Relaxed structures from a DFT study of Hf on Nb's site at the coherent twin boundary on (112) in Nb (Im-3m)

They can include metastable forms and reference structures, such as a clean host or a free molecule. Learned potentials proposed many of the starting structures, and made any amorphous part.

A guest at one site (HfNb155), relaxed in r2SCAN with the slip held:
156
Lattice="0 -9.3442 0 8.5832 4.6721 0 0 0 35.1298" pbc="T T T"
Nb 0.493 -7.008 0.644
Nb 3.352 -7.008 0.647
Nb 0.496 -2.336 0.645
Nb 3.359 -2.336 0.646
Nb 6.218 -2.336 0.649
Nb 6.214 2.336 0.648
Nb 2.407 -4.672 1.987
Nb 5.266 -4.674 1.995
Nb 8.131 -4.674 1.992
Nb 2.407 0 1.987
Nb 5.266 0.002 1.995
Nb 8.131 0.002 1.992
Nb 1.449 -7.008 3.344
Nb 1.45 -2.336 3.337
Nb 4.318 -2.336 3.344
Nb 7.172 -2.336 3.339
Nb 4.312 2.336 3.347
Nb 7.169 2.336 3.343
Nb 0.492 -4.671 4.693
Nb 3.353 -4.676 4.692
Nb 6.218 -4.674 4.702
Nb 0.492 -0.001 4.693
Nb 3.353 0.004 4.692
Nb 6.218 0.002 4.702
Nb 2.388 -2.336 6.022
Nb 5.242 -2.336 6.043
Nb 8.095 -2.336 6.019
Nb 5.249 2.336 6.047
Nb 8.099 2.336 6.034
Nb 2.389 -7.008 6.059
Nb 1.464 -4.642 7.346
Nb 1.464 -0.03 7.346
Nb 4.309 -4.668 7.367
Nb 7.171 -4.655 7.382
Nb 4.309 -0.004 7.367
Nb 7.171 -0.018 7.382
Nb 0.603 -2.336 8.747
Nb 3.428 -2.336 8.745
Hf 0.599 -7.008 8.764
Nb 3.544 -7.008 8.772
Nb 6.242 -2.336 8.751
Nb 6.36 2.336 8.76
Nb 2.041 -4.669 10.116
Nb 4.89 -4.669 10.134
Nb 7.736 -4.673 10.146
Nb 2.041 -0.003 10.116
Nb 4.89 -0.003 10.134
Nb 7.736 0 10.146
Nb 2.879 -7.008 11.502
Nb 0.01 -2.336 11.515
Nb 2.867 -2.336 11.513
Nb 5.721 -2.336 11.516
Nb 5.738 2.336 11.506
Nb 8.58 -2.336 11.557
Nb 0.953 -4.671 12.84
Nb 3.811 -4.676 12.836
Nb 6.671 -4.676 12.842
Nb 0.953 -0.001 12.84
Nb 3.811 0.004 12.836
Nb 6.671 0.004 12.842
Nb 1.929 -7.008 14.185
Nb 1.92 -2.336 14.184
Nb 4.781 -2.336 14.177
Nb 7.642 -2.336 14.195
Nb 4.788 2.336 14.178
Nb 7.645 2.336 14.188
Nb 0.024 -4.671 15.536
Nb 2.882 -4.673 15.534
Nb 5.741 -4.673 15.534
Nb 0.024 -0.001 15.536
Nb 2.882 0.001 15.534
Nb 5.741 0.001 15.534
Nb 0.982 -7.008 16.89
Nb 3.838 -7.008 16.884
Nb 0.98 -2.336 16.89
Nb 3.842 -2.336 16.882
Nb 6.704 -2.336 16.883
Nb 6.699 2.336 16.888
Nb 1.93 -4.672 18.233
Nb 4.789 -4.672 18.231
Nb 7.65 -4.673 18.23
Nb 1.93 0 18.233
Nb 4.789 0 18.231
Nb 7.65 0.001 18.23
Nb 0.015 -7.008 19.575
Nb 2.876 -7.008 19.576
Nb 0.015 -2.336 19.576
Nb 2.878 -2.336 19.574
Nb 5.739 -2.336 19.574
Nb 5.736 2.336 19.575
Nb 0.973 -4.672 20.928
Nb 3.834 -4.672 20.927
Nb 6.695 -4.672 20.926
Nb 0.973 0 20.928
Nb 3.834 0 20.927
Nb 6.695 0 20.926
Nb 1.931 -7.008 22.28
Nb 1.932 -2.336 22.28
Nb 4.793 -2.336 22.279
Nb 7.653 -2.336 22.279
Nb 4.792 2.336 22.279
Nb 7.653 2.336 22.279
Nb 0.045 -4.672 23.621
Nb 2.906 -4.672 23.622
Nb 5.767 -4.672 23.62
Nb 0.045 0 23.621
Nb 2.906 0 23.622
Nb 5.767 0 23.62
Nb 0.99 -7.008 24.943
Nb 3.851 -7.008 24.944
Nb 0.989 -2.336 24.943
Nb 3.851 -2.336 24.944
Nb 6.712 -2.336 24.944
Nb 6.712 2.336 24.943
Nb 1.834 -4.672 26.323
Nb 4.694 -4.672 26.323
Nb 7.556 -4.672 26.323
Nb 1.834 0 26.323
Nb 4.694 0 26.323
Nb 7.556 0 26.323
Nb 0.402 -7.008 27.685
Nb 3.263 -7.008 27.684
Nb 0.402 -2.336 27.685
Nb 3.263 -2.336 27.685
Nb 6.124 -2.336 27.684
Nb 6.124 2.336 27.685
Nb 2.418 -4.672 29.064
Nb 5.279 -4.672 29.064
Nb 8.14 -4.672 29.064
Nb 2.418 0 29.064
Nb 5.279 0 29.064
Nb 8.14 0 29.064
Nb 1.473 -7.008 30.385
Nb 1.474 -2.336 30.386
Nb 4.334 -2.336 30.386
Nb 7.195 -2.336 30.387
Nb 4.335 2.336 30.386
Nb 7.196 2.336 30.387
Nb 0.498 -4.672 31.728
Nb 3.359 -4.672 31.728
Nb 6.219 -4.673 31.729
Nb 0.498 0 31.728
Nb 3.359 0 31.728
Nb 6.219 0.001 31.729
Nb 2.399 -7.008 33.077
Nb 2.402 -2.336 33.079
Nb 5.262 -2.336 33.08
Nb 8.12 -2.336 33.081
Nb 5.261 2.336 33.081
Nb 8.123 2.336 33.082
Nb 1.444 -4.672 34.431
Nb 4.305 -4.673 34.432
Nb 7.165 -4.673 34.434
Nb 1.444 0 34.431
Nb 4.305 0.001 34.432
Nb 7.165 0.001 34.434

A guest at one site (HfNb155), relaxed in r2SCAN with the slip held:
156
Lattice="0 -9.3442 0 8.5832 4.6721 0 0 0 35.1298" pbc="T T T"
Nb 0.496 -7.004 0.645
Nb 3.355 -7.008 0.642
Nb 0.496 -2.34 0.645
Nb 3.355 -2.336 0.642
Nb 6.212 -2.333 0.648
Nb 6.212 2.333 0.648
Nb 2.405 -4.672 1.983
Nb 5.269 -4.672 1.986
Nb 8.127 -4.672 1.977
Nb 2.415 0 1.998
Nb 5.274 0 2
Nb 8.124 0 1.99
Nb 1.452 -7.006 3.343
Nb 1.452 -2.338 3.343
Nb 4.311 -2.339 3.339
Nb 7.18 -2.332 3.349
Nb 4.311 2.339 3.339
Nb 7.18 2.332 3.349
Nb 0.478 0 4.635
Nb 0.491 -4.672 4.703
Nb 3.367 -4.672 4.69
Nb 6.221 -4.672 4.698
Nb 3.351 0 4.72
Nb 6.226 0 4.699
Nb 2.402 -6.96 6.025
Nb 2.402 -2.385 6.025
Nb 5.257 -2.342 6.039
Nb 5.257 2.342 6.039
Nb 8.126 -2.359 6.065
Nb 8.126 2.359 6.065
Nb 1.435 -4.672 7.378
Nb 4.305 -4.672 7.384
Nb 7.115 -4.672 7.384
Hf 1.467 0 7.374
Nb 4.378 0 7.355
Nb 7.171 0 7.375
Nb 0.591 -6.972 8.808
Nb 3.453 -7.014 8.75
Nb 0.591 -2.373 8.808
Nb 3.453 -2.33 8.75
Nb 6.314 -2.344 8.76
Nb 6.314 2.344 8.76
Nb 2.03 -4.672 10.138
Nb 4.889 -4.672 10.125
Nb 7.75 -4.672 10.141
Nb 4.856 0 10.119
Nb 7.724 0 10.133
Nb 2.005 0 10.196
Nb 0.004 -7.001 11.52
Nb 2.862 -7.004 11.513
Nb 0.004 -2.343 11.52
Nb 2.862 -2.34 11.513
Nb 5.72 -2.332 11.509
Nb 5.72 2.332 11.509
Nb 0.951 -4.672 12.844
Nb 3.811 -4.672 12.837
Nb 6.667 -4.672 12.838
Nb 3.812 0 12.84
Nb 6.67 0 12.828
Nb 0.946 0 12.852
Nb 1.928 -7.006 14.187
Nb 1.928 -2.338 14.187
Nb 4.786 -2.336 14.18
Nb 7.646 -2.333 14.178
Nb 4.786 2.336 14.18
Nb 7.646 2.333 14.178
Nb 0.022 -4.672 15.536
Nb 2.884 -4.672 15.536
Nb 5.744 -4.672 15.526
Nb 0.024 0 15.53
Nb 2.889 0 15.537
Nb 5.746 0 15.526
Nb 0.982 -7.008 16.885
Nb 3.844 -7.008 16.887
Nb 0.982 -2.336 16.885
Nb 3.844 -2.336 16.887
Nb 6.704 -2.336 16.882
Nb 6.704 2.336 16.882
Nb 1.929 -4.672 18.232
Nb 4.792 -4.672 18.227
Nb 7.652 -4.672 18.226
Nb 1.93 0 18.23
Nb 4.793 0 18.23
Nb 7.652 0 18.229
Nb 0.018 -7.009 19.571
Nb 2.88 -7.008 19.574
Nb 0.018 -2.336 19.571
Nb 2.88 -2.336 19.574
Nb 5.741 -2.336 19.572
Nb 5.741 2.336 19.572
Nb 0.975 -4.672 20.925
Nb 3.837 -4.672 20.926
Nb 6.697 -4.672 20.923
Nb 0.976 0 20.925
Nb 3.837 0 20.926
Nb 6.697 0 20.925
Nb 1.933 -7.008 22.277
Nb 1.933 -2.336 22.277
Nb 4.794 -2.336 22.278
Nb 7.655 -2.336 22.276
Nb 4.794 2.336 22.278
Nb 7.655 2.336 22.276
Nb 0.047 -4.672 23.618
Nb 2.908 -4.672 23.619
Nb 5.77 -4.672 23.619
Nb 0.047 0 23.619
Nb 2.908 0 23.619
Nb 5.77 0 23.62
Nb 0.991 -7.008 24.942
Nb 3.852 -7.008 24.942
Nb 0.991 -2.336 24.942
Nb 3.852 -2.336 24.942
Nb 6.714 -2.336 24.942
Nb 6.714 2.336 24.942
Nb 1.834 -4.672 26.32
Nb 4.696 -4.672 26.321
Nb 7.557 -4.672 26.32
Nb 1.834 0 26.321
Nb 4.696 0 26.32
Nb 7.556 0 26.321
Nb 0.4 -7.008 27.682
Nb 3.261 -7.008 27.682
Nb 0.4 -2.336 27.682
Nb 3.261 -2.336 27.682
Nb 6.123 -2.336 27.683
Nb 6.123 2.336 27.683
Nb 2.418 -4.672 29.062
Nb 5.278 -4.672 29.063
Nb 8.138 -4.672 29.063
Nb 2.417 0 29.061
Nb 5.278 0 29.062
Nb 8.14 0 29.062
Nb 1.472 -7.008 30.383
Nb 1.472 -2.336 30.383
Nb 4.333 -2.336 30.385
Nb 7.194 -2.335 30.385
Nb 4.333 2.336 30.385
Nb 7.194 2.335 30.385
Nb 0.496 -4.672 31.727
Nb 3.358 -4.672 31.727
Nb 6.219 -4.672 31.726
Nb 0.495 0 31.727
Nb 3.355 0 31.725
Nb 6.216 0 31.726
Nb 2.4 -7.009 33.077
Nb 2.4 -2.336 33.077
Nb 5.261 -2.336 33.079
Nb 8.121 -2.336 33.08
Nb 5.261 2.336 33.079
Nb 8.121 2.336 33.08
Nb 1.44 -4.672 34.429
Nb 4.306 -4.672 34.43
Nb 7.167 -4.672 34.434
Nb 1.443 0 34.43
Nb 4.3 0 34.436
Nb 7.161 0 34.428

A guest at one site (HfNb155), relaxed in r2SCAN with the slip held:
156
Lattice="0 -9.3442 0 8.5832 4.6721 0 0 0 35.1298" pbc="T T T"
Nb 0.492 -7.008 0.63
Nb 3.363 -7.008 0.646
Nb 0.491 -2.336 0.642
Nb 3.353 -2.336 0.639
Nb 6.218 -2.336 0.643
Nb 6.222 2.336 0.652
Nb 2.406 -4.671 1.984
Nb 5.269 -4.671 1.99
Nb 8.135 -4.675 1.998
Nb 2.406 -0.001 1.984
Nb 5.269 -0.001 1.99
Nb 8.135 0.003 1.998
Nb 1.433 -7.008 3.294
Nb 1.449 -2.336 3.345
Nb 4.322 -2.336 3.335
Nb 7.175 -2.336 3.347
Nb 7.175 2.336 3.347
Nb 4.308 2.336 3.368
Nb 0.51 -4.691 4.714
Nb 6.229 -4.673 4.704
Nb 3.376 -4.63 4.677
Nb 0.51 0.019 4.714
Nb 3.376 -0.042 4.677
Nb 6.229 0.001 4.704
Nb 8.117 2.336 6.04
Hf 2.394 -7.008 6.066
Nb 2.381 -2.336 6.052
Nb 5.231 -2.336 6.059
Nb 8.055 -2.336 6.063
Nb 5.3 2.336 6.05
Nb 4.285 -4.691 7.372
Nb 7.153 -4.665 7.38
Nb 1.421 -4.631 7.41
Nb 1.421 -0.041 7.41
Nb 4.285 0.019 7.372
Nb 7.153 -0.007 7.38
Nb 0.598 -7.008 8.747
Nb 3.507 -7.008 8.823
Nb 0.585 -2.336 8.775
Nb 3.462 -2.336 8.766
Nb 6.314 -2.336 8.768
Nb 6.336 2.336 8.769
Nb 2.027 -4.668 10.136
Nb 4.89 -4.667 10.136
Nb 7.751 -4.667 10.132
Nb 2.027 -0.004 10.136
Nb 4.89 -0.005 10.136
Nb 7.751 -0.005 10.132
Nb 0.009 -7.008 11.507
Nb 2.876 -7.008 11.522
Nb 0.007 -2.336 11.524
Nb 2.866 -2.336 11.512
Nb 5.731 -2.336 11.51
Nb 5.731 2.336 11.513
Nb 0.952 -4.673 12.837
Nb 3.816 -4.671 12.838
Nb 6.677 -4.67 12.837
Nb 0.952 0.001 12.837
Nb 3.816 -0.001 12.838
Nb 6.677 -0.002 12.837
Nb 1.928 -7.008 14.178
Nb 1.927 -2.336 14.181
Nb 4.789 -2.336 14.178
Nb 7.649 -2.336 14.177
Nb 4.792 2.336 14.181
Nb 7.649 2.336 14.18
Nb 0.023 -4.673 15.531
Nb 2.884 -4.672 15.532
Nb 5.746 -4.671 15.532
Nb 0.023 0.001 15.531
Nb 2.884 0 15.532
Nb 5.746 -0.001 15.532
Nb 0.981 -7.008 16.883
Nb 3.841 -7.008 16.884
Nb 0.98 -2.336 16.885
Nb 3.84 -2.336 16.883
Nb 6.702 -2.336 16.883
Nb 6.702 2.336 16.883
Nb 1.928 -4.672 18.227
Nb 4.788 -4.672 18.228
Nb 7.649 -4.672 18.227
Nb 1.928 0 18.227
Nb 4.788 0 18.228
Nb 7.649 0 18.227
Nb 0.014 -7.008 19.572
Nb 2.875 -7.008 19.571
Nb 0.014 -2.336 19.571
Nb 2.875 -2.336 19.572
Nb 5.737 -2.336 19.572
Nb 5.736 2.336 19.572
Nb 0.971 -4.672 20.924
Nb 3.832 -4.672 20.924
Nb 6.693 -4.672 20.924
Nb 0.971 0 20.924
Nb 3.832 0 20.924
Nb 6.693 0 20.924
Nb 1.929 -7.008 22.276
Nb 1.929 -2.336 22.276
Nb 4.79 -2.336 22.276
Nb 7.651 -2.336 22.276
Nb 4.79 2.336 22.276
Nb 7.651 2.336 22.276
Nb 0.043 -4.672 23.618
Nb 2.904 -4.672 23.618
Nb 5.765 -4.672 23.618
Nb 0.043 0 23.618
Nb 2.904 0 23.618
Nb 5.765 0 23.618
Nb 0.987 -7.008 24.941
Nb 3.848 -7.008 24.94
Nb 0.988 -2.336 24.941
Nb 3.849 -2.336 24.94
Nb 6.709 -2.336 24.941
Nb 6.709 2.336 24.941
Nb 1.832 -4.672 26.319
Nb 4.693 -4.672 26.319
Nb 7.554 -4.672 26.32
Nb 1.832 0 26.319
Nb 4.693 0 26.319
Nb 7.554 0 26.32
Nb 0.401 -7.008 27.683
Nb 3.262 -7.008 27.68
Nb 0.403 -2.336 27.681
Nb 3.263 -2.336 27.681
Nb 6.124 -2.336 27.682
Nb 6.123 2.336 27.682
Nb 2.418 -4.672 29.06
Nb 5.28 -4.672 29.061
Nb 8.14 -4.673 29.061
Nb 2.418 0 29.06
Nb 5.28 0 29.061
Nb 8.14 0.001 29.061
Nb 1.473 -7.008 30.384
Nb 1.473 -2.336 30.384
Nb 4.336 -2.336 30.384
Nb 7.197 -2.336 30.384
Nb 4.334 2.336 30.382
Nb 7.194 2.336 30.384
Nb 0.499 -4.672 31.726
Nb 3.36 -4.672 31.724
Nb 6.221 -4.673 31.726
Nb 0.499 0 31.726
Nb 3.36 0 31.724
Nb 6.221 0.001 31.726
Nb 2.403 -7.008 33.076
Nb 2.401 -2.336 33.074
Nb 5.266 -2.336 33.077
Nb 8.125 -2.336 33.082
Nb 5.262 2.336 33.081
Nb 8.121 2.336 33.076
Nb 1.446 -4.669 34.428
Nb 4.305 -4.673 34.426
Nb 7.162 -4.674 34.435
Nb 1.446 -0.003 34.428
Nb 4.305 0.001 34.426
Nb 7.162 0.002 34.435

A guest at one site (HfNb155), relaxed in r2SCAN with the slip held:
156
Lattice="0 -9.3442 0 8.5832 4.6721 0 0 0 35.1298" pbc="T T T"
Nb 3.375 -6.961 0.623
Nb 3.375 -2.383 0.623
Nb 0.51 -7.029 0.661
Nb 0.51 -2.315 0.661
Nb 6.231 -2.332 0.651
Nb 6.231 2.332 0.651
Nb 2.412 -4.672 2.003
Nb 5.264 -4.672 2.011
Nb 8.074 -4.672 2.002
Hf 2.417 0 2.011
Nb 5.337 0 2.002
Nb 8.143 0 1.995
Nb 1.437 -6.96 3.391
Nb 1.437 -2.384 3.391
Nb 4.302 -2.315 3.353
Nb 7.166 -2.341 3.363
Nb 4.302 2.315 3.353
Nb 7.166 2.341 3.363
Nb 0.491 -4.672 4.731
Nb 3.366 -4.672 4.719
Nb 6.22 -4.672 4.722
Nb 0.503 0 4.699
Nb 6.221 0 4.722
Nb 3.375 0 4.778
Nb 2.387 -7.006 6.073
Nb 2.387 -2.338 6.073
Nb 5.245 -2.341 6.061
Nb 8.11 -2.335 6.067
Nb 5.245 2.341 6.061
Nb 8.11 2.335 6.067
Nb 1.443 -4.672 7.396
Nb 4.307 -4.672 7.392
Nb 7.161 -4.672 7.386
Nb 1.435 0 7.391
Nb 4.302 0 7.398
Nb 7.161 0 7.391
Nb 0.597 -7.008 8.775
Nb 3.457 -7.006 8.771
Nb 0.597 -2.336 8.775
Nb 3.457 -2.338 8.771
Nb 6.323 -2.337 8.766
Nb 6.323 2.337 8.766
Nb 2.026 -4.672 10.134
Nb 4.89 -4.672 10.132
Nb 7.752 -4.672 10.13
Nb 2.027 0 10.135
Nb 4.887 0 10.127
Nb 7.748 0 10.132
Nb 0.009 -7.008 11.512
Nb 2.87 -7.008 11.512
Nb 0.009 -2.336 11.512
Nb 2.87 -2.336 11.512
Nb 5.731 -2.336 11.509
Nb 5.731 2.336 11.509
Nb 0.953 -4.672 12.834
Nb 3.815 -4.672 12.833
Nb 6.675 -4.672 12.833
Nb 0.952 0 12.835
Nb 3.815 0 12.833
Nb 6.674 0 12.832
Nb 1.928 -7.008 14.176
Nb 1.928 -2.336 14.176
Nb 4.789 -2.336 14.175
Nb 7.649 -2.336 14.175
Nb 4.789 2.336 14.175
Nb 7.649 2.336 14.175
Nb 0.024 -4.672 15.527
Nb 2.885 -4.672 15.527
Nb 5.746 -4.672 15.527
Nb 0.023 0 15.527
Nb 2.885 0 15.527
Nb 5.746 0 15.526
Nb 0.981 -7.008 16.879
Nb 3.842 -7.008 16.879
Nb 0.981 -2.336 16.879
Nb 3.842 -2.336 16.879
Nb 6.703 -2.336 16.879
Nb 6.703 2.336 16.879
Nb 1.928 -4.672 18.223
Nb 4.789 -4.672 18.223
Nb 7.65 -4.672 18.223
Nb 1.928 0 18.223
Nb 4.789 0 18.223
Nb 7.65 0 18.223
Nb 0.015 -7.008 19.567
Nb 2.876 -7.008 19.567
Nb 0.015 -2.336 19.567
Nb 2.876 -2.336 19.567
Nb 5.737 -2.336 19.567
Nb 5.737 2.336 19.567
Nb 0.972 -4.672 20.919
Nb 3.833 -4.672 20.919
Nb 6.694 -4.672 20.919
Nb 0.971 0 20.919
Nb 3.832 0 20.919
Nb 6.694 0 20.919
Nb 1.929 -7.008 22.271
Nb 1.929 -2.336 22.271
Nb 4.79 -2.336 22.271
Nb 7.651 -2.336 22.271
Nb 4.79 2.336 22.271
Nb 7.651 2.336 22.271
Nb 0.043 -4.672 23.612
Nb 2.904 -4.672 23.612
Nb 5.765 -4.672 23.613
Nb 0.043 0 23.614
Nb 2.904 0 23.612
Nb 5.765 0 23.612
Nb 0.987 -7.008 24.935
Nb 3.848 -7.008 24.935
Nb 0.987 -2.336 24.935
Nb 3.848 -2.336 24.935
Nb 6.709 -2.337 24.936
Nb 6.709 2.337 24.936
Nb 1.83 -4.672 26.314
Nb 4.693 -4.672 26.314
Nb 7.555 -4.672 26.316
Nb 1.831 0 26.314
Nb 4.692 0 26.313
Nb 7.552 0 26.314
Nb 0.4 -7.007 27.677
Nb 3.262 -7.008 27.675
Nb 0.4 -2.337 27.677
Nb 3.262 -2.336 27.675
Nb 6.122 -2.335 27.676
Nb 6.122 2.335 27.676
Nb 2.418 -4.672 29.054
Nb 5.281 -4.672 29.055
Nb 8.139 -4.672 29.059
Nb 2.417 0 29.054
Nb 5.276 0 29.059
Nb 8.138 0 29.054
Nb 1.473 -7.005 30.377
Nb 1.473 -2.339 30.377
Nb 4.333 -2.335 30.376
Nb 7.191 -2.334 30.383
Nb 4.333 2.335 30.376
Nb 7.191 2.334 30.383
Nb 0.493 -4.672 31.72
Nb 3.356 -4.672 31.716
Nb 6.219 -4.672 31.72
Nb 0.492 0 31.707
Nb 3.364 0 31.723
Nb 6.223 0 31.726
Nb 2.399 -7.007 33.068
Nb 2.399 -2.337 33.068
Nb 5.259 -2.337 33.075
Nb 8.127 -2.332 33.082
Nb 5.259 2.337 33.075
Nb 8.127 2.332 33.082
Nb 1.439 -4.672 34.432
Nb 4.313 -4.672 34.421
Nb 7.164 -4.672 34.431
Nb 1.426 0 34.376
Nb 7.166 0 34.429
Nb 4.298 0 34.454

A guest at one site (HfNb155), relaxed in r2SCAN with the slip held:
156
Lattice="0 -9.3442 0 8.5832 4.6721 0 0 0 35.1298" pbc="T T T"
Nb 6.23 2.336 0.647
Hf 0.498 -7.008 0.657
Nb 3.419 -7.008 0.659
Nb 0.498 -2.336 0.657
Nb 3.349 -2.336 0.667
Nb 6.16 -2.336 0.655
Nb 2.399 -4.693 2.001
Nb 5.262 -4.667 2.009
Nb 8.116 -4.721 2.034
Nb 2.399 0.021 2.001
Nb 5.262 -0.005 2.009
Nb 8.116 0.049 2.034
Nb 7.187 -2.336 3.342
Nb 1.476 -7.008 3.423
Nb 1.464 -2.336 3.366
Nb 4.319 -2.336 3.369
Nb 4.32 2.336 3.367
Nb 7.172 2.336 3.378
Nb 0.502 -4.671 4.73
Nb 3.359 -4.667 4.717
Nb 6.226 -4.673 4.722
Nb 0.502 -0.001 4.73
Nb 3.359 -0.005 4.717
Nb 6.226 0.001 4.722
Nb 2.389 -7.008 6.077
Nb 2.391 -2.336 6.068
Nb 5.244 -2.336 6.06
Nb 8.102 -2.336 6.067
Nb 5.246 2.336 6.065
Nb 8.112 2.336 6.072
Nb 1.441 -4.67 7.391
Nb 4.307 -4.671 7.384
Nb 7.164 -4.672 7.392
Nb 1.441 -0.002 7.391
Nb 4.307 -0.001 7.384
Nb 7.164 0 7.392
Nb 0.595 -7.008 8.771
Nb 3.457 -7.008 8.765
Nb 0.598 -2.336 8.772
Nb 3.461 -2.336 8.77
Nb 6.321 -2.336 8.763
Nb 6.316 2.336 8.769
Nb 2.027 -4.671 10.132
Nb 4.888 -4.67 10.129
Nb 7.749 -4.672 10.132
Nb 2.027 -0.001 10.132
Nb 4.888 -0.002 10.129
Nb 7.749 0 10.132
Nb 0.01 -7.008 11.51
Nb 2.87 -7.008 11.508
Nb 0.008 -2.336 11.512
Nb 2.87 -2.336 11.51
Nb 5.731 -2.336 11.509
Nb 5.73 2.336 11.509
Nb 0.953 -4.672 12.833
Nb 3.814 -4.672 12.832
Nb 6.674 -4.672 12.833
Nb 0.953 0 12.833
Nb 3.814 0 12.832
Nb 6.674 0 12.833
Nb 1.928 -7.008 14.175
Nb 1.929 -2.336 14.175
Nb 4.789 -2.336 14.174
Nb 7.649 -2.336 14.174
Nb 4.789 2.336 14.174
Nb 7.65 2.336 14.175
Nb 0.024 -4.672 15.526
Nb 2.886 -4.672 15.526
Nb 5.746 -4.672 15.525
Nb 0.024 0 15.526
Nb 2.886 0 15.526
Nb 5.746 0 15.525
Nb 0.981 -7.008 16.878
Nb 3.842 -7.008 16.878
Nb 0.981 -2.336 16.878
Nb 3.842 -2.336 16.878
Nb 6.703 -2.336 16.878
Nb 6.703 2.336 16.878
Nb 1.928 -4.672 18.222
Nb 4.79 -4.672 18.222
Nb 7.651 -4.672 18.222
Nb 1.928 0 18.222
Nb 4.79 0 18.222
Nb 7.651 0 18.222
Nb 0.015 -7.008 19.566
Nb 2.876 -7.008 19.566
Nb 0.015 -2.336 19.565
Nb 2.876 -2.336 19.566
Nb 5.737 -2.336 19.566
Nb 5.737 2.336 19.565
Nb 0.972 -4.672 20.918
Nb 3.833 -4.672 20.918
Nb 6.694 -4.672 20.918
Nb 0.972 0 20.918
Nb 3.833 0 20.918
Nb 6.694 0 20.918
Nb 1.93 -7.008 22.269
Nb 1.93 -2.336 22.269
Nb 4.791 -2.336 22.27
Nb 7.651 -2.336 22.269
Nb 4.79 2.336 22.27
Nb 7.651 2.336 22.269
Nb 0.043 -4.672 23.611
Nb 2.905 -4.672 23.611
Nb 5.765 -4.672 23.612
Nb 0.043 0 23.611
Nb 2.905 0 23.611
Nb 5.765 0 23.612
Nb 0.986 -7.008 24.934
Nb 3.848 -7.008 24.934
Nb 0.988 -2.336 24.932
Nb 3.849 -2.336 24.935
Nb 6.709 -2.336 24.935
Nb 6.709 2.336 24.934
Nb 1.83 -4.672 26.312
Nb 4.691 -4.674 26.315
Nb 7.552 -4.673 26.312
Nb 1.83 0 26.312
Nb 4.691 0.002 26.315
Nb 7.552 0.001 26.312
Nb 0.401 -7.008 27.673
Nb 3.258 -7.008 27.68
Nb 0.398 -2.336 27.672
Nb 3.263 -2.336 27.675
Nb 6.123 -2.336 27.678
Nb 6.118 2.336 27.674
Nb 2.415 -4.672 29.051
Nb 5.272 -4.673 29.059
Nb 8.138 -4.674 29.052
Nb 2.415 0 29.051
Nb 5.272 0.001 29.059
Nb 8.138 0.002 29.052
Nb 1.477 -7.008 30.377
Nb 1.468 -2.336 30.371
Nb 4.333 -2.336 30.378
Nb 7.19 -2.336 30.367
Nb 4.336 2.336 30.384
Nb 7.188 2.336 30.375
Nb 0.494 -4.671 31.714
Nb 3.353 -4.671 31.722
Nb 6.22 -4.677 31.726
Nb 0.494 -0.001 31.714
Nb 3.353 -0.001 31.722
Nb 6.22 0.005 31.726
Nb 8.104 -2.336 33.02
Nb 2.392 -7.008 33.102
Nb 2.407 -2.336 33.066
Nb 5.259 -2.336 33.076
Nb 5.26 2.336 33.074
Nb 8.115 2.336 33.078
Nb 4.317 -4.677 34.435
Nb 7.18 -4.651 34.443
Nb 1.463 -4.623 34.41
Nb 1.463 -0.049 34.41
Nb 4.317 0.005 34.435
Nb 7.18 -0.021 34.443
